Relaxed structures from a DFT study of these cases:
- a Si dangling bond (backed by three C) with added O near the interface of SiO2 on the polar faces of 4H-SiC
- a Si dangling bond (backed by three C) near the interface of SiO2 on the polar faces of 4H-SiC

They can include metastable forms and reference structures, such as a clean host or a free molecule. Learned potentials proposed many of the starting structures, and made any amorphous part.

A periodic cell (C91H7O64Si120, charge +1), relaxed in r2SCAN:
282
Lattice="11.0972 0 0 -0.4268 11.089 0 -0.8096 0.6209 25.9901" pbc="T T T"
C 4.061 4.636 0.489
C 4.936 1.635 0.632
C 3.169 7.633 0.604
C 7.964 1.048 0.72
C 0.969 5.305 0.708
C 6.159 6.868 0.684
C 8.275 9.036 0.685
C 2.318 10.57 0.748
C 10.852 0.118 0.755
C 1.886 2.391 0.751
C 10.012 3.057 0.776
C 7.035 3.896 0.765
C 9.19 6.072 0.796
C 0.187 8.298 0.791
C 5.305 9.823 0.773
Si 3.63 2.905 1.218
Si 2.759 5.864 1.151
Si 6.593 2.182 1.333
Si 5.736 5.138 1.277
Si 7.851 7.336 1.337
Si 4.877 8.093 1.313
Si 1.901 8.831 1.327
Si 7.033 10.33 1.256
Si 4.034 11.052 1.349
Si 1.46 0.67 1.368
Si 0.603 3.585 1.373
Si 8.738 4.324 1.379
Si -0.221 6.602 1.427
Si 9.981 9.51 1.363
Si 9.636 1.372 1.485
C 2.76 5.855 3.114
C 6.605 2.162 3.225
C 3.63 2.909 3.153
C 5.738 5.122 3.184
C 7.887 7.33 3.223
C 4.887 8.082 3.204
C 1.915 8.817 3.222
C 10.01 9.532 3.25
C 7.045 10.323 3.182
C 4.044 11.047 3.233
C 1.477 0.681 3.253
C 9.611 1.4 3.323
C 0.627 3.622 3.254
C 8.745 4.37 3.254
C -0.21 6.584 3.28
Si 3.195 1.192 3.848
Si 5.318 3.401 3.833
Si 2.351 4.139 3.811
Si 7.446 5.608 3.847
Si 4.458 6.354 3.814
Si 1.51 7.088 3.844
Si 6.6 8.585 3.827
Si 6.18 0.442 3.852
Si 0.22 1.91 3.914
Si 8.308 2.647 3.883
Si 10.454 4.858 3.885
Si 9.591 7.82 3.882
Si 3.617 9.32 3.856
Si 0.629 10.04 3.872
Si 8.736 10.765 3.891
C 6.189 0.434 5.748
C 5.331 3.398 5.737
C 2.36 4.143 5.728
C 7.46 5.613 5.743
C 4.471 6.359 5.723
C 1.512 7.09 5.743
C 6.609 8.581 5.731
C 3.202 1.19 5.754
C 0.218 1.916 5.791
C 8.316 2.651 5.767
C 10.461 4.868 5.767
C 9.603 7.824 5.767
C 3.626 9.32 5.754
C 0.64 10.046 5.77
C 8.743 10.772 5.776
Si 1.502 0.686 6.4
Si 9.599 1.414 6.386
Si 6.606 2.156 6.375
Si 3.632 2.91 6.383
Si 0.659 3.647 6.382
Si 8.748 4.381 6.375
Si 5.749 5.127 6.36
Si 2.781 5.86 6.381
Si -0.195 6.596 6.373
Si 7.886 7.343 6.365
Si 4.905 8.082 6.369
Si 1.928 8.814 6.388
Si 10.032 9.549 6.4
Si 7.036 10.294 6.393
Si 4.058 11.043 6.386
C 5.75 5.137 8.247
C 7.89 7.354 8.245
C 1.502 0.697 8.29
C 9.601 1.416 8.261
C 6.607 2.154 8.26
C 3.636 2.913 8.283
C 0.667 3.656 8.265
C 8.757 4.387 8.257
C 2.782 5.866 8.283
C -0.185 6.607 8.252
C 4.912 8.086 8.265
C 1.932 8.821 8.281
C 10.037 9.558 8.286
C 7.039 10.302 8.286
C 4.061 11.046 8.282
Si 7.021 3.884 8.848
Si 7.901 0.94 8.921
Si 4.91 1.679 8.94
Si 1.937 2.426 8.931
Si 10.064 3.131 8.864
Si 4.06 4.634 8.929
Si 1.08 5.373 8.929
Si 9.199 6.142 8.851
Si 6.194 6.855 8.9
Si 3.218 7.588 8.925
Si 0.227 8.323 8.917
Si 8.325 9.069 8.914
Si 5.336 9.805 8.927
Si 2.361 10.548 8.916
Si -0.636 11.289 8.917
C 10.079 3.123 10.727
C 7.018 3.886 10.7
C 9.211 6.159 10.707
C 7.907 0.951 10.827
C 1.936 2.444 10.833
C 4.067 4.646 10.837
C 1.081 5.375 10.841
C 6.201 6.861 10.794
C 3.224 7.597 10.827
C 0.226 8.326 10.808
C 8.325 9.075 10.805
C 5.336 9.812 10.829
C 2.357 10.561 10.796
C -0.642 11.304 10.806
C 4.91 1.691 10.861
Si 8.76 4.399 11.132
Si 1.498 0.71 11.422
Si 5.798 5.133 11.419
Si 7.914 7.335 11.419
Si 1.929 8.838 11.436
Si 10.038 9.574 11.423
Si 9.61 1.455 11.478
Si 6.635 2.199 11.462
Si 3.626 2.939 11.522
Si 0.629 3.655 11.485
Si 2.787 5.883 11.494
Si -0.205 6.604 11.471
Si 4.928 8.089 11.493
Si 7.045 10.311 11.457
Si 4.047 11.041 11.483
C 8.799 4.373 12.855
C 1.511 0.713 13.267
C 5.86 5.111 13.294
C 7.95 7.297 13.308
C 1.933 8.853 13.285
C 10.05 9.586 13.285
C 7.053 10.306 13.335
C 9.616 1.477 13.446
C 6.664 2.208 13.378
C 0.598 3.651 13.417
C 2.814 5.896 13.389
C -0.194 6.583 13.415
C 4.956 8.073 13.424
C 4.059 11.035 13.375
C 3.618 2.959 13.473
Si 7.675 5.472 13.842
Si 8.389 2.914 13.913
Si 10.241 4.834 13.916
Si 9.638 7.856 13.914
Si 0.654 10.08 13.904
Si 6.194 0.464 13.973
Si 3.191 1.185 13.985
Si 0.256 1.904 14.026
Si 5.388 3.437 13.983
Si 4.573 6.317 13.981
Si 6.686 8.558 13.99
Si 8.754 10.805 13.966
Si 2.259 4.238 14.09
Si 1.528 7.175 14.052
Si 3.604 9.292 14.067
C 8.747 4.433 15.184
O 9.537 7.992 15.529
O 0.667 10.269 15.528
O 6.05 0.464 15.568
O 2.971 1.068 15.604
O 5.596 3.612 15.597
O 4.726 6.087 15.603
O 1.647 7.481 15.615
O 6.993 8.592 15.611
O 8.737 10.551 15.59
O 0.459 1.702 15.672
O 1.942 4.502 15.679
O 3.445 9.139 15.66
Si 8.477 9.047 16.181
Si 1.553 0.572 16.253
H 8.714 4.465 16.27
Si 5.124 4.822 16.575
Si 2.781 8.065 16.895
Si 6.166 0.7 17.157
H 10.421 1.835 17.152
Si 2.364 4.969 17.207
O 7.422 1.707 17.323
O 3.829 4.278 17.362
O 2.531 6.511 17.527
O 4.848 1.457 17.731
O 6.171 5.213 17.727
O 4.304 8.155 17.668
O 8.71 8.979 17.744
O 5.951 10.332 17.824
O 1.22 11.487 17.84
O 1.847 8.994 17.897
O 9.995 1.54 17.966
O 1.426 4.274 18.33
Si 8.565 2.133 18.381
O 8.648 3.761 18.486
Si 5.397 8.942 18.505
O 8.878 6.469 18.72
O 6.655 7.962 18.87
Si 8.267 7.966 18.93
Si 1.402 10.196 18.863
Si 4.526 2.118 19.181
Si 5.814 4.957 19.33
O 2.963 2.443 19.415
O 5.437 3.396 19.508
Si 8.646 5.048 19.48
O -0.03 9.968 19.591
Si 1.818 3.524 19.718
O 8.125 1.439 19.773
H 4.753 5.838 19.807
O 4.819 9.384 19.951
O 2.467 10.484 20.086
O 4.965 0.989 20.24
O 7.185 5.174 20.171
O 0.466 2.848 20.306
O 8.881 8.599 20.282
O 9.775 4.808 20.61
Si 4.015 10.598 20.61
Si 10.004 9.664 20.766
O 2.353 4.553 20.891
Si 8.61 1.135 21.274
Si -0.59 3.549 21.327
O 9.222 10.979 21.308
O 1.044 6.664 21.748
O 9.409 2.463 21.781
O -0.282 8.992 22.009
O 7.282 0.861 22.183
Si 1.595 5.196 22.171
O 4.463 10.551 22.186
O 0.324 4.211 22.525
Si 0.185 7.635 22.712
Si 5.549 11.439 23.011
O 9.959 6.799 23.19
O 2.496 5.448 23.508
O 5.154 1.492 23.79
O 1.139 7.946 24.003
O 8.811 4.475 24.106
O 4.171 3.696 24.227
O 9.775 2.048 24.329
O 5.065 5.997 24.293
O 3.937 8.198 24.256
O 6.693 8.227 24.278
O 2.398 10.143 24.333
O 8.688 10.397 24.325
O 6.117 10.617 24.285
O -0.009 11.226 24.33
O 2.583 1.623 24.376
Si 9.59 5.883 24.45
Si 3.675 5.162 24.577
Si 4.069 2.193 24.723
Si 2.436 8.577 24.73
Si 5.317 7.517 24.796
Si 7.301 9.674 24.811
Si 1.491 11.336 24.889
Si 9.627 11.632 24.872
Si 8.79 3.13 25.033
O 7.434 2.146 25.317
O -0.095 5.684 25.281
O 8.572 6.783 25.356
H 0.994 3.024 25.646
H 6.257 4.504 25.66
H -0.641 8.869 25.685
H 4.467 10.459 25.67

A periodic cell (C91H7O64Si120, net moment 1 μB), relaxed in r2SCAN:
282
Lattice="11.0972 0 0 -0.4268 11.089 0 -0.8096 0.6209 25.9901" pbc="T T T"
C 4.05 4.625 0.475
C 3.174 7.605 0.63
C 7.967 1.02 0.735
C 4.928 1.624 0.653
C 0.974 5.282 0.726
C 6.161 6.842 0.693
C 8.277 9.008 0.692
C 10.853 0.092 0.757
C 1.886 2.36 0.755
C 10.019 3.031 0.785
C 7.034 3.867 0.768
C 9.186 6.045 0.81
C 0.185 8.267 0.801
C 5.309 9.797 0.778
C 2.322 10.538 0.756
Si 3.623 2.887 1.222
Si 2.755 5.834 1.166
Si 6.598 2.154 1.341
Si 5.733 5.107 1.271
Si 7.856 7.3 1.342
Si 4.882 8.064 1.326
Si 1.899 8.796 1.339
Si 7.038 10.3 1.267
Si 1.461 0.638 1.372
Si 0.608 3.558 1.381
Si 8.74 4.295 1.383
Si -0.224 6.563 1.432
Si 9.984 9.479 1.368
Si 4.036 11.024 1.355
Si 9.637 1.344 1.492
C 2.751 5.816 3.127
C 6.598 2.124 3.233
C 3.619 2.876 3.159
C 5.728 5.083 3.184
C 7.878 7.292 3.23
C 4.881 8.045 3.215
C 1.906 8.777 3.23
C 7.037 10.284 3.193
C 4.038 11.009 3.238
C 1.47 0.641 3.257
C 9.605 1.361 3.331
C 0.62 3.582 3.264
C 8.737 4.329 3.26
C -0.22 6.544 3.288
C 10.001 9.494 3.256
Si 3.186 1.151 3.849
Si 5.311 3.359 3.834
Si 2.34 4.098 3.821
Si 7.438 5.566 3.847
Si 4.451 6.311 3.818
Si 1.497 7.044 3.85
Si 6.595 8.542 3.834
Si 6.173 0.402 3.858
Si 0.213 1.867 3.921
Si 8.301 2.604 3.889
Si 10.446 4.816 3.892
Si 9.583 7.776 3.885
Si 3.608 9.279 3.86
Si 0.621 9.998 3.875
Si 8.73 10.724 3.898
C 5.315 3.347 5.74
C 2.341 4.09 5.739
C 7.444 5.563 5.747
C 4.456 6.307 5.729
C 6.593 8.531 5.74
C 6.171 0.386 5.757
C 3.185 1.137 5.755
C 0.204 1.862 5.801
C 8.3 2.6 5.775
C 10.443 4.816 5.776
C 1.491 7.04 5.751
C 9.586 7.774 5.772
C 3.607 9.27 5.759
C 0.623 9.995 5.773
C 8.728 10.725 5.785
Si 1.486 0.63 6.404
Si 9.583 1.366 6.397
Si 6.588 2.107 6.38
Si 3.614 2.855 6.381
Si 0.637 3.592 6.392
Si 8.729 4.329 6.379
Si 5.733 5.074 6.36
Si 2.762 5.81 6.38
Si -0.219 6.545 6.379
Si 7.869 7.292 6.367
Si 4.884 8.033 6.368
Si 1.907 8.763 6.391
Si 10.015 9.497 6.4
Si 7.017 10.246 6.394
Si 4.035 10.991 6.39
C 1.485 0.623 8.297
C 9.582 1.362 8.28
C 6.586 2.096 8.269
C 3.615 2.84 8.279
C 0.637 3.586 8.28
C 8.731 4.324 8.264
C 5.732 5.069 8.253
C 2.756 5.805 8.279
C -0.219 6.543 8.264
C 7.869 7.293 8.254
C 4.882 8.029 8.265
C 1.904 8.755 8.286
C 10.017 9.496 8.289
C 7.016 10.246 8.287
C 4.032 10.981 8.292
Si 7.874 0.882 8.923
Si 4.89 1.61 8.941
Si 1.913 2.352 8.924
Si 10.025 3.082 8.887
Si 7.007 3.821 8.861
Si 4.026 4.564 8.9
Si 1.051 5.308 8.919
Si 9.164 6.066 8.859
Si 6.159 6.799 8.878
Si 3.183 7.528 8.924
Si 0.201 8.258 8.922
Si 8.301 9.018 8.9
Si 5.309 9.749 8.921
Si 2.333 10.471 8.937
Si -0.657 11.225 8.915
C 7 3.815 10.734
C 9.157 6.068 10.734
C 7.88 0.886 10.832
C 1.916 2.346 10.821
C 10.026 3.076 10.779
C 4.019 4.553 10.798
C 1.046 5.298 10.823
C 6.157 6.799 10.774
C 3.187 7.52 10.831
C 0.193 8.241 10.822
C 8.3 9.028 10.799
C 5.311 9.746 10.822
C 2.329 10.452 10.84
C -0.659 11.225 10.802
C 4.897 1.6 10.869
Si 8.721 4.325 11.243
Si 5.73 5.054 11.328
Si 7.874 7.298 11.345
Si 1.481 0.615 11.428
Si 10.024 9.499 11.421
Si 9.594 1.364 11.457
Si 6.614 2.117 11.485
Si 3.614 2.835 11.491
Si 0.628 3.568 11.454
Si 2.756 5.793 11.455
Si -0.246 6.512 11.451
Si 4.888 8.034 11.462
Si 1.889 8.72 11.497
Si 7.01 10.252 11.451
Si 4.027 10.95 11.5
C 8.694 4.348 13.066
C 5.74 5.059 13.217
C 1.488 0.601 13.278
C 0.617 3.547 13.35
C 2.782 5.777 13.331
C 7.874 7.3 13.269
C 10.02 9.494 13.29
C 7.01 10.261 13.338
C 9.61 1.369 13.386
C 6.648 2.142 13.439
C 3.626 2.836 13.416
C -0.281 6.463 13.37
C 4.9 8.037 13.386
C 1.856 8.669 13.416
C 4.026 10.931 13.417
Si 7.45 5.562 13.484
Si 10.327 4.688 13.943
Si 4.497 6.295 13.89
Si 9.606 7.761 13.888
Si 8.735 10.721 13.93
Si 6.159 0.398 14.011
Si 3.171 1.089 13.974
Si 0.244 1.816 13.983
Si 8.428 2.73 13.976
Si 5.349 3.377 13.986
Si 2.311 4.078 14.02
Si 6.616 8.536 13.977
Si 0.622 9.977 13.95
Si 1.428 6.875 14.066
Si 3.545 9.18 14.077
C 9.361 3.766 15.317
O 4.79 6.228 15.49
O 9.475 7.904 15.506
O 6.056 0.452 15.626
O 2.952 0.986 15.6
O 0.412 1.634 15.636
O 5.497 3.703 15.589
O 2.214 4.164 15.618
O 1.292 6.394 15.605
O 6.959 8.563 15.597
O 0.65 10.2 15.587
O 8.726 10.5 15.561
O 3.363 8.991 15.687
Si 1.517 0.554 16.249
Si 8.453 9.002 16.155
H 9.269 3.927 16.385
Si 5.072 4.991 16.522
Si 2.224 5.426 16.812
H 10.367 1.806 17.12
Si 6.218 0.86 17.18
Si 3.193 8.394 17.217
O 7.393 1.959 17.308
O 3.736 4.762 17.336
O 2.667 6.923 17.424
O 6.209 5.389 17.605
O 8.725 8.991 17.717
O 4.845 1.501 17.763
O 4.706 8.443 17.763
O 1.582 0.513 17.852
O 9.939 1.563 17.952
O 6.237 10.594 17.954
O 1.335 4.774 18.066
O 2.235 9.336 18.125
Si 8.559 2.24 18.399
O 8.705 3.854 18.549
O 8.875 6.547 18.709
Si 5.655 9.285 18.718
Si 8.387 8.063 18.996
Si 1.485 10.463 18.991
Si 4.428 2.368 19.086
O 2.867 2.768 19.091
Si 5.785 5.182 19.196
O 6.801 8.261 19.221
O 5.365 3.634 19.326
Si 1.777 3.933 19.384
Si 8.615 5.157 19.511
H 4.769 6.114 19.666
O 0.08 10.081 19.682
O 8.114 1.53 19.789
O 0.435 3.224 19.993
O 4.827 9.81 19.981
O 7.122 5.315 20.109
O 4.818 1.407 20.329
O 9.132 8.603 20.305
O 2.441 10.846 20.26
O 2.368 4.835 20.652
O 9.672 4.969 20.713
Si 4.004 10.982 20.701
Si -0.98 9.751 20.851
Si -0.526 3.709 21.207
Si 8.683 1.239 21.27
O 9.231 11.03 21.303
O 9.592 2.52 21.682
O 1.037 6.801 21.713
Si 1.673 5.338 22.03
O -0.234 9.104 22.142
O 7.383 1.028 22.244
O 4.503 10.843 22.238
O 0.459 4.285 22.384
Si 0.187 7.682 22.763
Si 5.657 11.604 23.09
O 9.973 6.815 23.211
O 2.593 5.555 23.363
O 5.297 1.633 23.924
O 8.855 4.45 24.1
O 1.139 7.897 24.068
O 4.027 3.691 24.205
O 9.791 2.022 24.305
O 5.094 5.964 24.303
O 3.938 8.15 24.27
O 6.682 8.231 24.278
O 2.4 10.088 24.336
O 8.717 10.362 24.331
O 6.171 10.641 24.272
O 0.01 11.218 24.337
O 2.648 1.542 24.36
Si 3.656 5.189 24.539
Si 9.607 5.873 24.464
Si 4.072 2.209 24.764
Si 5.33 7.489 24.812
Si 2.445 8.535 24.768
Si 7.317 9.661 24.821
Si 1.511 11.291 24.9
Si 9.641 11.613 24.878
Si 8.824 3.107 25.041
O 7.489 2.103 25.332
O -0.082 5.643 25.286
O 8.559 6.748 25.355
H 0.992 2.993 25.65
H 6.258 4.471 25.663
H -0.643 8.839 25.696
H 4.471 10.429 25.674

A periodic cell (C91H7O64Si120, charge -1), relaxed in r2SCAN:
282
Lattice="11.0972 0 0 -0.4268 11.089 0 -0.8096 0.6209 25.9901" pbc="T T T"
C 4.062 4.628 0.468
C 4.948 1.624 0.641
C 3.179 7.621 0.616
C 7.975 1.035 0.736
C 0.985 5.296 0.729
C 6.168 6.854 0.689
C 8.285 9.023 0.693
C 10.863 0.105 0.765
C 1.896 2.375 0.76
C 10.026 3.047 0.786
C 7.047 3.884 0.771
C 9.198 6.063 0.815
C 0.196 8.284 0.803
C 5.318 9.81 0.783
C 2.33 10.556 0.761
Si 3.638 2.893 1.224
Si 2.767 5.847 1.166
Si 6.611 2.17 1.347
Si 5.745 5.121 1.278
Si 7.865 7.315 1.349
Si 4.89 8.078 1.329
Si 1.909 8.813 1.346
Si 7.048 10.315 1.277
Si 1.472 0.655 1.386
Si 0.619 3.574 1.389
Si 8.751 4.314 1.392
Si -0.211 6.58 1.44
Si 9.995 9.493 1.379
Si 4.049 11.037 1.365
Si 9.647 1.36 1.499
C 2.772 5.84 3.123
C 6.616 2.148 3.234
C 3.64 2.897 3.156
C 5.745 5.108 3.185
C 7.895 7.316 3.233
C 4.898 8.067 3.215
C 1.926 8.801 3.233
C 7.056 10.308 3.195
C 4.056 11.032 3.243
C 1.488 0.664 3.264
C 9.623 1.385 3.333
C 0.638 3.607 3.265
C 8.756 4.355 3.263
C -0.2 6.569 3.292
C 10.02 9.516 3.261
Si 5.331 3.385 3.844
Si 2.362 4.124 3.826
Si 4.47 6.337 3.829
Si 6.613 8.566 3.846
Si 6.193 0.427 3.867
Si 3.206 1.177 3.861
Si 0.232 1.894 3.93
Si 8.322 2.632 3.896
Si 10.467 4.843 3.902
Si 7.457 5.592 3.859
Si 1.519 7.068 3.861
Si 9.603 7.8 3.899
Si 3.628 9.302 3.873
Si 0.641 10.021 3.89
Si 8.75 10.747 3.908
C 5.341 3.382 5.743
C 2.37 4.128 5.737
C 4.48 6.341 5.734
C 6.618 8.563 5.747
C 6.199 0.417 5.758
C 3.212 1.174 5.761
C 0.231 1.899 5.803
C 8.329 2.635 5.774
C 10.472 4.852 5.78
C 7.468 5.596 5.751
C 1.521 7.072 5.757
C 9.614 7.805 5.781
C 3.635 9.3 5.766
C 0.651 10.026 5.783
C 8.756 10.753 5.787
Si 1.512 0.667 6.418
Si 9.609 1.397 6.402
Si 6.619 2.142 6.384
Si 3.641 2.897 6.396
Si 0.669 3.633 6.401
Si 8.758 4.367 6.392
Si 5.758 5.111 6.377
Si 2.79 5.844 6.403
Si -0.185 6.579 6.399
Si 7.896 7.325 6.386
Si 4.911 8.063 6.391
Si 1.937 8.794 6.412
Si 10.043 9.528 6.421
Si 7.047 10.278 6.409
Si 4.064 11.025 6.4
C 1.514 0.668 8.302
C 9.612 1.396 8.269
C 6.624 2.139 8.258
C 3.647 2.895 8.288
C 0.679 3.637 8.277
C 8.77 4.371 8.266
C 5.762 5.117 8.259
C 2.791 5.846 8.301
C -0.172 6.588 8.276
C 7.903 7.334 8.261
C 4.918 8.063 8.284
C 1.943 8.793 8.301
C 10.051 9.534 8.304
C 7.053 10.284 8.294
C 4.067 11.022 8.288
Si 7.908 0.927 8.932
Si 4.927 1.66 8.929
Si 1.943 2.401 8.937
Si 10.072 3.114 8.873
Si 7.035 3.87 8.862
Si 4.067 4.619 8.946
Si 9.211 6.125 8.879
Si 6.204 6.836 8.918
Si 8.335 9.05 8.932
Si 5.347 9.788 8.93
Si 2.365 10.516 8.944
Si -0.63 11.268 8.931
Si 1.091 5.355 8.96
Si 3.22 7.564 8.963
Si 0.241 8.302 8.954
C 10.085 3.103 10.726
C 7.04 3.871 10.711
C 9.231 6.141 10.735
C 7.911 0.939 10.839
C 4.939 1.664 10.823
C 1.945 2.406 10.829
C 6.213 6.84 10.81
C 8.337 9.054 10.823
C 5.353 9.794 10.818
C 2.365 10.509 10.83
C -0.635 11.277 10.816
C 4.076 4.62 10.851
C 1.095 5.351 10.877
C 3.229 7.558 10.876
C 0.244 8.301 10.85
Si 8.788 4.375 11.16
Si 1.51 0.67 11.426
Si 5.815 5.102 11.424
Si 7.931 7.309 11.437
Si 10.055 9.547 11.443
Si 4.071 11.026 11.448
Si 9.621 1.435 11.471
Si 6.642 2.193 11.471
Si 3.658 2.885 11.469
Si 0.638 3.62 11.483
Si -0.18 6.582 11.529
Si 4.943 8.077 11.482
Si 1.942 8.777 11.539
Si 7.058 10.292 11.456
Si 2.799 5.84 11.562
C 8.822 4.372 12.882
C 1.506 0.662 13.275
C 5.867 5.1 13.296
C 7.951 7.288 13.335
C 10.056 9.565 13.309
C 7.059 10.304 13.34
C 4.086 11.04 13.32
C 9.61 1.46 13.433
C 6.654 2.232 13.418
C 3.658 2.861 13.358
C 0.604 3.608 13.404
C 4.958 8.099 13.397
C 1.942 8.752 13.433
C 2.846 5.793 13.504
C -0.181 6.564 13.47
Si 7.688 5.447 13.847
Si 6.206 0.474 13.944
Si 3.203 1.138 13.936
Si 8.403 2.904 13.911
Si 4.616 6.344 13.936
Si 9.654 7.824 13.926
Si 0.678 10.018 13.924
Si 0.251 1.867 13.988
Si 5.335 3.457 14.005
Si 2.342 4.027 14
Si 10.284 4.821 13.966
Si 6.693 8.55 13.981
Si 3.639 9.34 14
Si 8.767 10.793 13.952
Si 1.556 6.907 14.424
C 8.756 4.394 15.202
O 4.989 6.377 15.53
O 6.064 0.526 15.551
O 2.963 1.022 15.564
O 2.331 3.653 15.605
O 5.216 3.772 15.643
O 9.549 8 15.555
O 6.992 8.618 15.617
O 3.677 9.605 15.632
O 0.689 10.216 15.572
O 8.745 10.567 15.594
O 0.391 1.635 15.652
O 0.939 5.694 15.692
O 2.331 7.525 15.833
Si 1.538 0.573 16.21
Si 8.479 9.061 16.164
H 8.715 4.423 16.288
Si 4.891 5.119 16.532
Si 1.909 4.81 16.667
Si 3.068 8.598 16.758
H 10.316 1.716 17.041
Si 6.137 0.758 17.122
O 3.412 5.218 17.205
O 7.353 1.795 17.344
O 4.383 8.178 17.638
O 4.798 1.463 17.724
O 5.942 5.292 17.745
O 8.677 9.002 17.745
O 1.603 0.456 17.824
O 5.957 10.399 17.82
O 9.942 1.557 17.921
O 2.057 9.161 17.919
O 1.211 4.368 18.08
Si 8.534 2.164 18.369
O 8.613 3.786 18.518
Si 5.426 9.033 18.525
O 8.803 6.487 18.721
Si 8.257 8.002 18.936
Si 1.405 10.303 18.87
O 6.638 8.053 18.973
Si 4.408 2.191 19.116
O 2.844 2.591 19.147
Si 5.687 5.042 19.34
O 5.263 3.492 19.465
Si 1.695 3.67 19.474
Si 8.563 5.076 19.492
O -0.017 9.928 19.556
O 8.119 1.457 19.77
H 4.686 5.935 19.917
O 4.712 9.511 19.889
O 0.382 2.974 20.133
O 7.086 5.196 20.148
O 2.385 10.603 20.157
O 4.801 1.137 20.268
O 8.908 8.596 20.288
Si 3.951 10.713 20.625
O 2.264 4.677 20.66
O 9.67 4.864 20.653
Si 10.029 9.664 20.761
Si 8.634 1.15 21.259
Si -0.609 3.601 21.263
O 9.249 10.993 21.271
O 1.039 6.708 21.71
O 9.454 2.468 21.751
O -0.27 9.008 22.02
Si 1.617 5.229 22.053
O 7.309 0.879 22.176
O 4.485 10.613 22.164
O 0.372 4.22 22.424
Si 0.195 7.643 22.724
Si 5.581 11.464 23.023
O 9.982 6.794 23.203
O 2.567 5.426 23.367
O 5.187 1.508 23.807
O 1.167 7.926 24
O 8.851 4.46 24.105
O 4.16 3.683 24.221
O 9.789 2.035 24.328
O 5.071 5.991 24.277
O 3.947 8.188 24.261
O 6.696 8.223 24.28
O 2.4 10.126 24.336
O 8.699 10.389 24.328
O 6.138 10.607 24.267
O 0.004 11.219 24.34
O 2.609 1.597 24.378
Si 3.673 5.159 24.541
Si 9.614 5.876 24.473
Si 4.083 2.187 24.746
Si 5.327 7.504 24.811
Si 2.45 8.566 24.754
Si 7.314 9.664 24.826
Si 1.503 11.321 24.911
Si 9.639 11.623 24.891
Si 8.813 3.12 25.05
O 7.458 2.134 25.322
O -0.066 5.666 25.284
O 8.577 6.765 25.357
H 0.998 3.005 25.656
H 6.27 4.488 25.666
H -0.632 8.856 25.698
H 4.481 10.447 25.681
